Relaxed structures from a DFT study of SiMe3(OMe) adsorbed on amorphous SiO2 with 4.1 F per nm²

They can include metastable forms and reference structures, such as a clean host or a free molecule. Learned potentials proposed many of the starting structures, and made any amorphous part.

A slab (C4F6H18O55Si30), relaxed in r2SCAN+rVV10 with the first 34 atoms held:
113
Lattice="12.0481 0 0 -0.1842 12.0409 0 0 0 31" pbc="T T F"
H 6.495 8.504 5
H 1.397 2.37 5.221
H 5.891 4.253 5.189
H 11.44 11.547 5.236
O 0.269 11.591 5.618
O 0.771 2.226 5.933
O 8.161 3.645 6.092
H 10.633 4.226 6.212
Si 6.606 3.958 6.436
Si 6.571 8.685 6.449
Si 0.771 0.764 6.654
O 7.192 10.182 6.744
H 2.94 4.14 6.884
Si 9.444 3.98 7.027
O 5.941 2.668 7.147
O 7.549 7.546 7.092
O 5.076 8.57 7.086
O 2.237 0.405 7.21
O 6.488 5.182 7.481
O 9.145 0.083 7.704
O 11.695 0.874 7.784
O 9.067 5.368 7.81
O 3.884 10.753 7.875
O 9.703 2.679 7.951
Si 7.654 6.183 7.968
Si 7.948 10.878 8
Si 3.326 0.06 8.346
Si 10.2 1.178 8.301
Si 4.285 9.267 8.312
O 8.806 9.659 8.647
O 2.967 8.441 8.835
O 6.863 11.426 9.101
O 5.329 9.28 9.562
O 2.308 11.819 9.685
Si 3.007 4.294 8.328
O 2.964 5.884 8.504
O 4.468 1.167 8.661
Si 5.357 2.52 8.662
O 4.384 3.757 8.986
O 1.802 3.531 9.1
O 7.303 6.456 9.518
Si 2.816 7.033 9.601
O 6.536 2.623 9.787
O 10.365 1.107 9.901
Si 9.183 9.482 10.223
O 1.389 6.809 10.343
O 10.66 10.025 10.51
Si 1.322 3.312 10.634
O 11.75 3.3 10.551
O 4.112 7.052 10.597
O 9.06 3.199 10.726
O 9.002 7.965 10.731
Si 7.111 11.505 10.707
Si 10.471 2.386 10.899
Si 4.967 8.407 10.924
O 7.983 0.876 11.04
Si 7.634 2.451 10.963
Si 7.658 7.087 10.954
Si 2.006 0.292 11.132
O 8.144 10.35 11.1
O 1.962 1.921 11.204
O 0.328 11.805 11.366
O 6.401 7.955 11.522
O 1.785 4.578 11.552
O 5.861 11.391 11.736
Si 1.242 6.095 11.819
Si 11.41 10.607 11.817
O 4.017 9.286 11.889
O 7.976 5.937 12.035
O 2.767 11.644 12.256
O 10.718 1.856 12.394
H 4.378 5.256 12.375
O 0.208 9.35 12.374
O 7.161 2.815 12.471
O 11.815 5.991 12.509
O 1.975 7.245 12.721
H 4.358 3.545 12.813
O 10.363 11.275 12.88
Si 3.371 10.312 12.965
C 4.581 4.55 13.183
H 5.648 4.593 13.398
Si 1.158 8.499 13.377
Si 5.912 11.412 13.378
Si 10.287 0.732 13.459
Si 8.583 5.76 13.506
F 9.224 4.321 13.605
Si 7.409 1.941 13.822
H 0.478 3.53 13.802
O 9.739 6.832 13.836
O 6.213 0.868 13.942
O 8.772 1.073 13.886
H 2.081 2.777 13.884
O 2.272 9.55 13.884
F 7.131 10.544 13.858
O 4.555 10.783 13.947
Si 11.323 6.514 13.983
C 1.414 3.504 14.362
O 1.981 4.812 14.373
H 3.977 7.387 14.395
O 0.131 7.816 14.438
F 7.442 5.875 14.572
F 11.2 0.897 14.728
Si 3.612 4.956 14.721
F 7.319 2.915 15.044
F 11.432 5.416 15.097
C 3.929 6.711 15.249
H 1.193 3.169 15.378
H 3.933 2.725 15.79
H 4.889 6.77 15.769
H 3.158 7.076 15.931
C 4.058 3.769 16.087
H 5.106 3.903 16.364
H 3.452 3.939 16.98

A slab (C4F6H18O55Si30), relaxed in r2SCAN+rVV10 with the first 34 atoms held:
113
Lattice="12.0481 0 0 -0.1842 12.0409 0 0 0 31" pbc="T T F"
H 6.495 8.504 5
H 1.397 2.37 5.221
H 5.891 4.253 5.189
H 11.44 11.547 5.236
O 0.269 11.591 5.618
O 0.771 2.226 5.933
O 8.161 3.645 6.092
H 10.633 4.226 6.212
Si 6.606 3.958 6.436
Si 6.571 8.685 6.449
Si 0.771 0.764 6.654
O 7.192 10.182 6.744
H 2.94 4.14 6.884
Si 9.444 3.98 7.027
O 5.941 2.668 7.147
O 7.549 7.546 7.092
O 5.076 8.57 7.086
O 2.237 0.405 7.21
O 6.488 5.182 7.481
O 9.145 0.083 7.704
O 11.695 0.874 7.784
O 9.067 5.368 7.81
O 3.884 10.753 7.875
O 9.703 2.679 7.951
Si 7.654 6.183 7.968
Si 7.948 10.878 8
Si 3.326 0.06 8.346
Si 10.2 1.178 8.301
Si 4.285 9.267 8.312
O 8.806 9.659 8.647
O 2.967 8.441 8.835
O 6.863 11.426 9.101
O 5.329 9.28 9.562
O 2.308 11.819 9.685
Si 3.013 4.298 8.327
O 3.014 5.893 8.47
O 4.471 1.163 8.659
Si 5.36 2.515 8.662
O 4.379 3.745 8.989
O 1.796 3.598 9.137
O 7.311 6.454 9.521
Si 2.845 7.025 9.576
O 6.532 2.626 9.788
O 10.347 1.094 9.901
Si 9.18 9.484 10.223
O 1.393 6.805 10.271
O 11.727 3.277 10.536
O 10.658 10.029 10.5
O 4.12 7.038 10.592
O 9.046 3.188 10.742
Si 1.293 3.316 10.652
O 9.009 7.967 10.737
Si 7.101 11.5 10.71
Si 10.452 2.366 10.909
Si 4.972 8.398 10.922
O 7.965 0.872 11.039
Si 7.617 2.445 10.977
Si 7.67 7.082 10.958
Si 1.998 0.295 11.13
O 8.138 10.346 11.1
O 1.963 1.929 11.194
O 0.311 11.827 11.343
O 6.405 7.943 11.521
O 1.676 4.587 11.617
Si 1.153 6.128 11.729
O 5.85 11.378 11.738
Si 11.408 10.621 11.802
O 4.007 9.266 11.88
H 4.246 3.911 12.031
O 8.001 5.93 12.034
O 11.687 6.125 12.336
O 0.233 9.369 12.336
O 2.735 11.613 12.254
O 10.716 1.839 12.401
O 7.121 2.813 12.473
H 5.596 4.909 12.594
O 1.911 7.186 12.719
C 4.631 4.488 12.879
O 10.362 11.264 12.875
Si 3.356 10.286 12.96
H 3.944 5.318 13.074
Si 1.13 8.486 13.356
Si 5.894 11.401 13.383
Si 10.248 0.718 13.457
Si 8.546 5.667 13.517
F 9.207 4.237 13.567
O 8.718 1.041 13.823
Si 7.362 1.939 13.829
H 1.649 3.074 13.815
Si 11.297 6.497 13.886
O 2.274 9.493 13.88
F 7.105 10.519 13.86
O 4.534 10.765 13.943
O 6.181 0.849 13.958
O 4.805 3.661 14.012
O 9.701 6.708 13.953
H 2.494 1.572 14.22
O 0.059 7.816 14.384
F 7.367 5.745 14.537
C 2.186 2.548 14.607
F 11.113 0.87 14.759
F 11.711 5.294 14.81
H 2.607 5.764 14.959
F 7.391 2.865 15.086
Si 3.664 3.517 15.212
H 1.475 2.376 15.419
C 3.115 5.217 15.757
H 3.966 5.819 16.086
H 4.832 1.615 16.267
C 4.508 2.606 16.592
H 2.412 5.142 16.59
H 5.387 3.147 16.945
H 3.827 2.474 17.436

A slab (C4F6H18O55Si30), relaxed in r2SCAN+rVV10 with the first 34 atoms held:
113
Lattice="12.0481 0 0 -0.1842 12.0409 0 0 0 31" pbc="T T F"
H 6.495 8.504 5
H 1.397 2.37 5.221
H 5.891 4.253 5.189
H 11.44 11.547 5.236
O 0.269 11.591 5.618
O 0.771 2.226 5.933
O 8.161 3.645 6.092
H 10.633 4.226 6.212
Si 6.606 3.958 6.436
Si 6.571 8.685 6.449
Si 0.771 0.764 6.654
O 7.192 10.182 6.744
H 2.94 4.14 6.884
Si 9.444 3.98 7.027
O 5.941 2.668 7.147
O 7.549 7.546 7.092
O 5.076 8.57 7.086
O 2.237 0.405 7.21
O 6.488 5.182 7.481
O 9.145 0.083 7.704
O 11.695 0.874 7.784
O 9.067 5.368 7.81
O 3.884 10.753 7.875
O 9.703 2.679 7.951
Si 7.654 6.183 7.968
Si 7.948 10.878 8
Si 3.326 0.06 8.346
Si 10.2 1.178 8.301
Si 4.285 9.267 8.312
O 8.806 9.659 8.647
O 2.967 8.441 8.835
O 6.863 11.426 9.101
O 5.329 9.28 9.562
O 2.308 11.819 9.685
Si 3.013 4.299 8.327
O 3.015 5.893 8.47
O 4.471 1.163 8.659
Si 5.36 2.515 8.662
O 4.379 3.746 8.989
O 1.797 3.598 9.137
O 7.311 6.455 9.521
Si 2.845 7.026 9.577
O 6.532 2.627 9.788
O 10.347 1.094 9.901
Si 9.18 9.484 10.223
O 1.393 6.805 10.272
O 11.728 3.276 10.537
O 10.659 10.028 10.499
O 4.12 7.038 10.593
O 9.047 3.188 10.742
Si 1.294 3.316 10.653
O 9.009 7.967 10.737
Si 7.101 11.501 10.71
Si 10.453 2.366 10.909
Si 4.972 8.398 10.923
O 7.966 0.873 11.037
Si 7.617 2.446 10.977
Si 7.67 7.082 10.958
Si 1.998 0.295 11.13
O 8.139 10.347 11.1
O 1.963 1.929 11.195
O 0.311 11.827 11.342
O 6.405 7.944 11.521
O 1.677 4.587 11.618
Si 1.154 6.128 11.73
O 5.851 11.381 11.739
Si 11.409 10.62 11.801
O 4.008 9.267 11.881
O 8.001 5.93 12.034
H 4.247 3.903 12.05
O 11.688 6.125 12.337
O 0.236 9.368 12.334
O 2.735 11.614 12.254
O 10.716 1.838 12.401
O 7.123 2.813 12.474
H 5.596 4.924 12.578
O 1.913 7.186 12.719
C 4.638 4.499 12.883
O 10.363 11.262 12.875
Si 3.357 10.287 12.96
H 3.947 5.327 13.071
Si 1.132 8.486 13.356
Si 5.893 11.404 13.384
Si 10.249 0.716 13.456
Si 8.547 5.668 13.517
F 9.21 4.238 13.566
O 8.717 1.037 13.82
Si 7.364 1.94 13.83
H 1.694 3.071 13.818
Si 11.297 6.499 13.886
O 2.275 9.494 13.88
F 7.104 10.522 13.862
O 4.533 10.767 13.943
O 6.179 0.853 13.959
O 4.834 3.696 14.029
O 9.702 6.71 13.952
H 2.555 1.58 14.23
O 0.06 7.818 14.384
F 7.369 5.746 14.538
C 2.232 2.551 14.614
F 11.112 0.87 14.759
F 11.712 5.296 14.811
H 2.612 5.776 14.96
F 7.401 2.863 15.088
Si 3.692 3.541 15.226
H 1.517 2.371 15.421
C 3.12 5.237 15.763
H 3.961 5.848 16.097
H 4.877 1.658 16.295
C 4.545 2.649 16.613
H 2.41 5.156 16.59
H 5.42 3.2 16.96
H 3.866 2.518 17.458

A slab (C4F6H18O55Si30), relaxed in r2SCAN+rVV10 with the first 34 atoms held:
113
Lattice="12.0481 0 0 -0.1842 12.0409 0 0 0 31" pbc="T T F"
H 6.495 8.504 5
H 1.397 2.37 5.221
H 5.891 4.253 5.189
H 11.44 11.547 5.236
O 0.269 11.591 5.618
O 0.771 2.226 5.933
O 8.161 3.645 6.092
H 10.633 4.226 6.212
Si 6.606 3.958 6.436
Si 6.571 8.685 6.449
Si 0.771 0.764 6.654
O 7.192 10.182 6.744
H 2.94 4.14 6.884
Si 9.444 3.98 7.027
O 5.941 2.668 7.147
O 7.549 7.546 7.092
O 5.076 8.57 7.086
O 2.237 0.405 7.21
O 6.488 5.182 7.481
O 9.145 0.083 7.704
O 11.695 0.874 7.784
O 9.067 5.368 7.81
O 3.884 10.753 7.875
O 9.703 2.679 7.951
Si 7.654 6.183 7.968
Si 7.948 10.878 8
Si 3.326 0.06 8.346
Si 10.2 1.178 8.301
Si 4.285 9.267 8.312
O 8.806 9.659 8.647
O 2.967 8.441 8.835
O 6.863 11.426 9.101
O 5.329 9.28 9.562
O 2.308 11.819 9.685
Si 3.035 4.344 8.309
O 3.151 5.937 8.438
O 4.474 1.154 8.655
Si 5.343 2.513 8.65
O 4.366 3.733 8.999
O 1.776 3.664 9.056
O 7.335 6.462 9.532
Si 2.896 7.009 9.601
O 6.52 2.611 9.765
O 10.341 1.132 9.91
Si 9.189 9.514 10.223
O 11.706 3.352 10.424
O 1.564 6.567 10.372
O 10.646 10.11 10.525
Si 1.276 3.366 10.566
O 4.166 7.081 10.638
O 9.014 3.251 10.663
O 9.042 7.996 10.728
Si 7.113 11.535 10.706
Si 10.439 2.468 10.843
Si 7.611 2.484 10.94
Si 5.002 8.446 10.944
Si 7.701 7.114 10.958
Si 1.982 0.334 11.103
O 7.969 0.911 11.071
O 1.915 1.95 11.083
O 8.128 10.363 11.094
O 0.307 11.872 11.404
O 6.444 7.985 11.53
O 1.75 4.483 11.611
O 5.859 11.423 11.73
O 4.067 9.336 11.925
Si 11.259 10.796 11.855
Si 1.465 6.103 11.994
O 8.068 6 12.066
H 3.912 3.163 12.185
O 2.788 11.73 12.218
O 10.675 2.062 12.382
O 7.111 2.913 12.422
O 1.732 7.709 12.413
O -0.025 5.927 12.707
O -0.132 9.623 12.716
O 10.137 11.538 12.766
Si 3.368 10.397 12.946
C 4.138 3.278 13.244
H 5.051 3.868 13.333
H 3.775 7.385 13.251
Si 10.208 0.956 13.446
Si 1.017 8.737 13.396
Si 5.914 11.468 13.368
O 2.624 5.683 13.472
Si 8.653 5.814 13.545
H 0.401 3.531 13.563
H 4.338 2.291 13.661
F 9.188 4.336 13.688
Si 7.327 2.092 13.809
O 6.223 0.925 13.919
H 1.38 2.115 13.908
O 9.87 6.797 13.922
O 2.215 9.727 13.868
F 7.133 10.609 13.866
O 4.548 10.864 13.946
O 8.745 1.352 13.972
C 3.635 6.603 13.982
H 4.567 6.059 14.123
Si 11.462 6.531 14.097
C 1.175 3.143 14.218
Si 2.772 4.076 14.185
O 0.238 7.862 14.533
F 7.484 6.017 14.573
F 11.165 0.981 14.693
H 3.298 7.026 14.927
F 7.076 3.087 14.994
H 0.771 3.108 15.229
F 11.643 5.496 15.273
C 3.287 4.375 15.95
H 4.294 4.771 16.075
H 3.254 3.406 16.457
H 2.582 5.027 16.471
